Relaxed structures from a DFT study of an ordered monolayer of the alkyne C12H5F17 (Ge-H* + R-C≡CH → Ge-CH=CHR*, R = 1H,1H,2H,2H-perfluorodecyl) on Ge(100)-(2×1), with one H on each dimer atom; 3.13 molecules per nm², 2 per cell

They can include metastable forms, forms that only their symmetry keeps from distorting, and reference structures, such as a clean host or a free molecule. Many lattices were held, and may come from another functional. Learned potentials proposed many of the starting structures, and made any amorphous part.

A slab (24 C, 34 F, 28 Ge and 22 H atoms), relaxed in rev-vdW-DF2 with the first 16 atoms held:
108
Lattice="5.6567 -5.6567 0 5.6567 5.6567 0 0 0 48" pbc="T T F"
H 4.811 -3.675 1
H 6.503 -1.982 1
H 1.98 -0.848 1.007
H 7.639 -0.846 1
H 3.677 0.848 1.007
H 9.331 0.846 1
H 4.808 1.98 1.007
H 6.505 3.677 1.007
Ge 5.657 -2.828 1.937
Ge 2.828 0 1.937
Ge 8.485 0 1.937
Ge 5.657 2.828 1.937
Ge 4.243 -1.414 3.352
Ge 1.414 1.414 3.352
Ge 7.071 1.414 3.352
Ge 4.243 4.243 3.352
Ge 5.637 -5.631 4.804
Ge 2.85 -2.845 4.791
Ge 8.46 -2.809 4.799
Ge 5.676 -0.025 4.789
Ge 1.428 -1.41 6.167
Ge 4.238 1.399 6.157
Ge 4.236 -4.229 6.323
Ge 7.063 -1.41 6.32
Ge 5.666 2.811 7.538
Ge 2.844 -0.007 7.592
Ge 5.641 -2.808 7.828
Ge 8.473 0.011 7.806
Ge 1.483 1.347 9.141
Ge 4.333 4.167 9.085
Ge 4.17 -1.323 9.221
Ge 6.97 1.486 9.155
Ge 3.331 2.355 10.417
Ge 6.162 5.136 10.42
Ge 5.108 0.58 10.522
Ge 7.931 3.348 10.465
H 2.907 2.819 11.846
H 8.285 2.969 11.938
H 5.909 -3.657 12.187
C 11.087 -0.065 12.164
C 5.735 0.359 12.366
H 6.5 -0.409 12.549
C 5.408 -4.492 12.696
H 4.92 4.774 12.698
H 4.611 1.954 13.185
C 5.378 1.185 13.362
C 4.739 -4.198 14.009
H 4.245 -3.211 13.987
H 9.605 0.71 14.181
F 7.339 -2.724 14.391
H 7.202 2.932 14.422
C 5.957 1.154 14.747
H 6.762 0.404 14.794
H 0.74 0.548 15.111
C 5.69 -4.27 15.22
C 6.5 2.535 15.174
H 5.676 3.261 15.29
C 6.485 -3.005 15.449
H 5.181 0.844 15.471
F 5.632 -1.923 15.553
H 5.102 -4.444 16.132
F 2.92 -1.313 16.115
F 8.845 -1.291 16.327
F 8.319 1.569 16.353
F 2.711 1.675 16.503
C 7.232 2.422 16.497
C 7.351 -3.091 16.75
C 2.119 -1.886 17.07
C 7.978 -1.76 17.285
F 6.698 4.594 17.274
F 6.981 -0.853 17.467
F 6.413 1.865 17.451
F 6.556 -3.604 17.736
F 4.339 -0.109 18.116
F 4.002 -2.818 18.195
F 10.081 0.057 18.332
C 2.926 -2.004 18.415
F 4.164 2.928 18.432
C 8.756 -1.904 18.646
C 3.473 -0.659 19.015
F 2.425 0.192 19.207
C 9.272 -0.55 19.252
F 7.768 3.072 19.339
F 8.195 0.248 19.495
F 7.928 -2.47 19.569
F 5.296 -1.656 20.183
F 5.581 1.118 20.16
F 5.827 -4.45 20.325
C 4.224 -0.836 20.39
F 5.504 4.153 20.366
C 10.079 -0.703 20.594
C 4.746 0.495 21.04
C 10.598 0.647 21.194
F 3.373 -1.42 21.28
F 3.676 1.306 21.293
F 9.545 1.498 21.371
F 9.275 -1.296 21.524
F 6.602 -0.514 22.174
F 6.938 2.235 22.212
C 5.524 0.294 22.387
F 1.054 -0.318 22.514
C 5.662 -5.127 22.578
F 6.118 -3.898 22.915
C 6.067 1.614 23.034
F 4.701 -0.295 23.302
F 5.059 2.464 23.331
F 10.468 0.108 23.537
F 6.709 1.289 24.179

A slab (24 C, 34 F, 28 Ge and 22 H atoms), relaxed in rev-vdW-DF2 with the first 16 atoms held:
108
Lattice="5.6567 -5.6567 0 5.6567 5.6567 0 0 0 48" pbc="T T F"
H 4.811 -3.675 1
H 6.503 -1.982 1
H 1.98 -0.848 1.007
H 7.639 -0.846 1
H 3.677 0.848 1.007
H 9.331 0.846 1
H 4.808 1.98 1.007
H 6.505 3.677 1.007
Ge 5.657 -2.828 1.937
Ge 2.828 0 1.937
Ge 8.485 0 1.937
Ge 5.657 2.828 1.937
Ge 4.243 -1.414 3.352
Ge 1.414 1.414 3.352
Ge 7.071 1.414 3.352
Ge 4.243 4.243 3.352
Ge 8.465 -2.806 4.798
Ge 5.679 -0.018 4.796
Ge 11.29 0.021 4.791
Ge 8.506 2.803 4.794
Ge 4.244 1.416 6.167
Ge 7.063 4.237 6.152
Ge 4.246 -4.245 6.317
Ge 7.071 -1.41 6.321
Ge 2.82 -0.009 7.549
Ge 5.652 2.838 7.574
Ge 5.66 -2.832 7.809
Ge 8.491 0.001 7.817
Ge 4.154 -1.344 9.131
Ge 1.514 1.348 9.132
Ge 7.012 1.511 9.146
Ge 4.329 4.18 9.173
Ge 5.15 0.507 10.406
Ge 2.307 -2.289 10.477
Ge 0.542 -0.495 10.452
Ge 3.381 2.29 10.46
H 5.546 0.058 11.848
H 0.138 -0.106 11.909
H 8.08 0.791 12.043
C 2.716 2.547 12.275
C 8.354 2.865 12.324
H 7.578 -2.363 12.422
C 8.293 1.599 12.76
H 2.9 -1.983 13.04
H 3.833 0.973 13.133
C 3.049 1.73 13.285
H 6.653 -0.112 14.017
H 1.171 -0.032 14.17
C 8.422 1.167 14.189
H 9.165 0.353 14.27
C 2.398 1.728 14.632
H 7.244 -3.185 14.659
C 7.06 0.651 14.702
H 6.332 1.478 14.756
H 8.77 1.999 14.822
C 1.84 0.33 14.968
H 2.658 -0.399 15.09
H 3.128 2.011 15.41
F 5.379 -1.466 15.756
F 5.317 4.168 15.864
F 8.092 -1.027 16.019
F 5.6 -4.445 16.074
C 7.195 0.027 16.075
C 1.05 0.398 16.257
C 5.852 -0.531 16.65
F 4.949 0.502 16.685
C 6.193 4.682 16.792
F 7.264 3.83 16.869
F 7.699 0.944 16.968
F 1.822 0.968 17.245
F 4.121 -2.693 17.771
F 3.982 2.938 17.871
F 6.847 -2.196 18.016
C 5.941 -1.18 18.077
F 10.133 -0.005 18.121
C 5.498 4.751 18.2
C 4.593 -1.758 18.644
F 3.692 -0.736 18.732
C 4.922 3.399 18.746
F 5.944 2.498 18.816
F 6.396 -0.228 18.94
F 0.766 -0.458 19.098
F 8.523 1.766 19.799
F 2.749 1.703 19.896
F 5.617 -3.464 19.962
C 4.737 -2.426 20.063
F 8.906 -1.225 20.103
C 4.268 3.525 20.174
C 3.4 -2.986 20.669
F 2.524 -1.95 20.825
C 3.69 2.188 20.755
F 5.237 -1.496 20.926
F 4.708 1.284 20.856
F 5.217 3.98 21.042
F 7.255 0.589 21.9
F 10.03 0.872 21.911
F 1.57 0.43 21.984
F 7.627 -2.468 22.087
C 9.225 1.963 22.059
C 3.03 2.333 22.171
C 7.892 1.462 22.709
C 2.496 0.997 22.785
F 4.15 -2.833 22.945
F 3.503 0.118 22.988
F 7.064 2.494 22.986
F 3.941 2.842 23.051
F 8.197 0.832 23.867
F 1.922 1.279 23.977

A slab (24 C, 34 F, 28 Ge and 22 H atoms), relaxed in rev-vdW-DF2 with the first 16 atoms held:
108
Lattice="5.6567 -5.6567 0 5.6567 5.6567 0 0 0 48" pbc="T T F"
H 4.811 -3.675 1
H 6.503 -1.982 1
H 1.98 -0.848 1.007
H 7.639 -0.846 1
H 3.677 0.848 1.007
H 9.331 0.846 1
H 4.808 1.98 1.007
H 6.505 3.677 1.007
Ge 5.657 -2.828 1.937
Ge 2.828 0 1.937
Ge 8.485 0 1.937
Ge 5.657 2.828 1.937
Ge 4.243 -1.414 3.352
Ge 1.414 1.414 3.352
Ge 7.071 1.414 3.352
Ge 4.243 4.243 3.352
Ge 5.636 -5.632 4.793
Ge 2.855 -2.852 4.794
Ge 8.459 -2.807 4.801
Ge 5.676 -0.022 4.795
Ge 1.422 -1.408 6.151
Ge 4.239 1.409 6.165
Ge 4.247 -4.244 6.323
Ge 7.063 -1.412 6.327
Ge 5.666 2.833 7.542
Ge 2.834 -0.013 7.576
Ge 5.653 -2.832 7.829
Ge 8.486 0.002 7.815
Ge 6.982 1.497 9.131
Ge 4.332 4.157 9.125
Ge 4.148 -1.354 9.18
Ge 1.494 1.323 9.155
Ge 3.367 2.305 10.441
Ge 5.139 0.52 10.454
Ge 7.919 3.35 10.483
Ge 6.144 5.148 10.478
H 5.999 -3.516 11.825
H 2.989 2.75 11.884
H 8.313 2.942 11.938
H 6.781 -0.603 12.155
C 5.936 0.103 12.188
C 11.168 0.132 12.218
C 5.568 -4.226 12.545
H 5.098 5.052 12.923
C 5.64 0.71 13.344
H 4.802 1.42 13.392
H 5.135 -2.519 13.772
C 5.108 -3.617 13.852
H 4.057 -3.893 14.039
F 2.253 0.726 14.188
F 7.737 -2.724 14.315
H 7.283 -0.132 14.432
H 7.505 2.397 14.5
C 6.406 0.508 14.619
C 7.398 -3.907 14.962
C 5.898 -4.052 15.105
C 6.849 1.861 15.207
H 5.704 -5.11 15.349
H 5.775 -0.01 15.364
H 5.976 2.502 15.405
H 5.563 -3.46 15.971
F 3.793 1.181 16.055
F 3.263 -2.033 16.263
F 9.33 -1.875 16.282
F 8.712 0.869 16.31
C 2.551 1.699 16.308
C 7.594 1.669 16.511
C 8.425 -2.584 17.025
F 7.238 -1.904 17.051
F 1.901 0.846 17.158
C 8.081 3.003 17.16
F 6.977 3.792 17.334
F 6.795 1.02 17.426
F 4.268 -3.584 18.341
F 4.547 -0.854 18.312
F 10.378 -0.786 18.358
C 3.171 -2.786 18.535
F 4.345 2.056 18.491
C 3.303 2.939 18.501
C 3.664 -1.439 19.174
C 9.443 -1.375 19.158
F 7.953 -3.222 19.271
F 2.585 -0.622 19.341
F 8.355 -0.558 19.251
F 7.983 2.269 19.418
F 5.829 0.265 20.342
F 5.893 -5.313 20.457
F 5.408 -2.467 20.452
F 5.511 3.293 20.49
C 4.358 -1.603 20.578
C 4.425 4.117 20.587
C 4.905 -0.265 21.194
C 10.566 -0.196 21.232
F 3.864 0.613 21.326
F 9.515 0.672 21.296
F 3.446 -2.126 21.446
F 9.162 -2.11 21.416
F 7.023 1.496 22.437
F 6.654 -1.266 22.485
C 5.582 -0.429 22.598
F 6.555 4.512 22.71
C 5.488 5.34 22.681
F 5.886 -4.742 23.076
C 6.107 0.904 23.232
F 4.689 -0.966 23.477
F 10.211 -0.766 23.546
F 5.092 1.768 23.455
F 6.69 0.608 24.416
